Relaxed point defects in MnFeCo6 (Amm2)

Each is one defect in a periodic cell, named by the atoms that it adds and removes. Nearby atoms may have rearranged, and its site needn't be the most stable one. Unless it was free, the lattice is the bulk crystal's, which may come from another functional.

One interstitial F atom (Co48FFe8Mn8, net moment 141.7 μB), relaxed in r2SCAN with the lattice free:
65
Lattice="-0.0003 -5.7383 -8.0472 -8.0172 -5.7382 0.0001 -8.0172 5.7383 0.0001" pbc="T T T"
Co -8.027 -8.611 -7.96
Co -6.012 -7.221 -7.985
Co -10.013 -7.15 -8.032
Mn -4.016 -5.758 -7.996
Mn -12.033 -5.726 -7.996
Mn -7.994 -5.726 -7.996
Co -14.029 -4.262 -7.985
Co -10.013 -4.263 -7.968
Co -5.998 -4.262 -7.985
Co -1.996 -4.333 -8.032
Co -12.031 -2.872 -7.966
Co -7.996 -2.872 -7.966
Co -3.983 -2.872 -7.961
Co -10.013 -1.482 -7.968
Co -5.998 -1.483 -7.985
Mn -7.994 -0.019 -7.996
Co -10.014 -8.611 -6.308
Co -12.027 -7.14 -6
Co -8 -7.14 -6
Fe -10.013 -5.72 -6.006
Fe -6.005 -5.741 -5.998
Co -12.028 -4.297 -5.984
Co -7.999 -4.297 -5.985
Co -4.01 -4.343 -6
Co -14.035 -2.872 -5.981
Co -10.013 -2.872 -5.967
Co -5.991 -2.872 -5.981
Co -12.028 -1.448 -5.984
Co -7.999 -1.448 -5.985
Fe -10.013 -0.025 -6.006
Fe -6.005 -0.003 -5.998
Co -8 1.395 -6
F -1.996 -2.872 -4.353
Co -7.975 -5.702 -3.951
Co -10.013 -4.279 -3.959
Co -5.995 -4.347 -3.959
Mn -15.972 -2.872 -3.971
Mn -12.035 -2.872 -3.966
Mn -7.991 -2.872 -3.966
Mn -4.055 -2.872 -3.971
Co -10.013 -1.466 -3.959
Co -14.031 -1.397 -3.958
Co -5.995 -1.398 -3.959
Co -12.052 -0.043 -3.951
Co -7.975 -0.043 -3.951
Co -4.035 0.037 -3.951
Co -6.014 1.391 -3.959
Co -10.013 -6.783 -3.835
Co -10.013 1.039 -3.835
Co -7.996 -4.296 -1.953
Fe -10.013 -2.872 -1.966
Fe -5.997 -2.872 -1.962
Co -12.03 -1.449 -1.953
Co -7.996 -1.449 -1.953
Co -3.996 -1.436 -1.959
Co -12.014 1.43 -1.959
Co -8.013 1.429 -1.959
Co -4.013 1.443 -1.953
Fe -6.012 2.866 -1.962
Co -8.013 4.302 -1.959
Co -10.013 -0.056 -1.874
Co -14.022 -0.003 -1.943
Co -6.005 -0.003 -1.943
Co -1.996 0.049 -1.875
Fe -10.013 2.866 -1.858
